Relaxed point defects in Mg3Au6In (P21/m)

Each is one defect in a periodic cell, named by the atoms that it adds and removes. Nearby atoms may have rearranged, and its site needn't be the most stable one. Unless it was free, the lattice is the bulk crystal's, which may come from another functional.

One Mg vacancy (Au48In8Mg23), relaxed in PBEsol:
79
Lattice="-4.3391 0 -9.4716 3.4875 -9.4536 -9.5198 -3.4875 -9.4536 9.5198" pbc="T T T"
Mg -1.677 -8.272 -15.408
Au -0.823 -10.592 -14.106
Au -2.093 -8.272 -12.614
Au -2.148 -13.036 -12.532
In 0.481 -8.272 -11.509
Au -1.129 -10.639 -11.193
Au -1.129 -5.904 -11.193
Au -3.834 -15.311 -10.199
Au -3.814 -10.625 -10.223
Au -3.814 -5.918 -10.223
Au -3.834 -1.232 -10.199
Mg -2.145 -8.272 -9.703
Mg -2.168 -13.015 -9.646
Mg -2.168 -3.529 -9.646
Mg 1.308 -10.636 -9.36
Au -1.342 -10.632 -8.383
Au -1.342 -5.912 -8.383
Au -1.331 -15.369 -8.314
Au 0.274 -8.272 -8.035
Au 0.268 -13 -7.819
Mg -3.977 -15.354 -7.446
Mg -3.975 -10.656 -7.438
Mg -3.975 -5.888 -7.438
Mg -3.977 -1.19 -7.446
Au -2.536 -17.726 -6.999
Au -2.493 -8.272 -6.888
Au -2.514 -13.03 -6.833
Au -2.514 -3.514 -6.833
Au 1.243 -10.571 -6.517
Au 1.243 -5.973 -6.517
Mg -5.34 -13.025 -5.869
Mg -5.243 -8.272 -5.945
Mg -5.34 -3.519 -5.869
In -1.449 -10.663 -5.589
In -1.449 -5.881 -5.589
In -1.605 -15.55 -5.485
Au -0.115 -13.114 -4.873
Au 0.003 -8.272 -4.934
Au -0.115 -3.43 -4.873
Au -4.31 -15.405 -4.586
Au -4.322 -10.634 -4.608
Au -4.322 -5.909 -4.608
In -2.771 -8.272 -3.974
In -2.917 -12.994 -3.9
In -2.917 -3.549 -3.9
Mg 0.935 -10.662 -3.629
Mg 0.935 -5.881 -3.629
Mg 0.92 -15.457 -3.544
Au -5.385 -8.272 -3.08
Au -5.635 -12.961 -3.012
Au -1.8 -15.285 -2.652
Au -1.8 -1.259 -2.652
Au -1.807 -10.631 -2.614
Au -1.807 -5.913 -2.614
Au -0.221 -17.726 -2.165
Mg -0.353 -8.272 -2.053
Mg -0.372 -12.968 -2.014
Mg -0.372 -3.576 -2.014
Au -4.605 -10.658 -1.619
Au -4.605 -5.886 -1.619
Au -3.007 -8.272 -1.153
Au -2.992 -12.997 -1.111
Au -2.992 -3.547 -1.111
Mg -5.712 -8.272 -0.258
Mg -2.18 -15.361 0.16
Mg -2.17 -10.631 0.191
Mg -2.17 -5.913 0.191
Au -0.528 -17.726 0.716
Au -0.475 -8.272 0.721
Au -0.514 -12.994 0.768
Au -0.514 -3.55 0.768
Au -4.819 -10.628 1.206
Au -3.183 -8.272 1.645
Au -3.22 -12.998 1.701
Au -2.308 -10.636 3.073
Au -2.308 -5.907 3.073
In -5.092 -10.447 4.035
Au -3.436 -8.272 4.527
Mg -2.568 -10.54 5.976
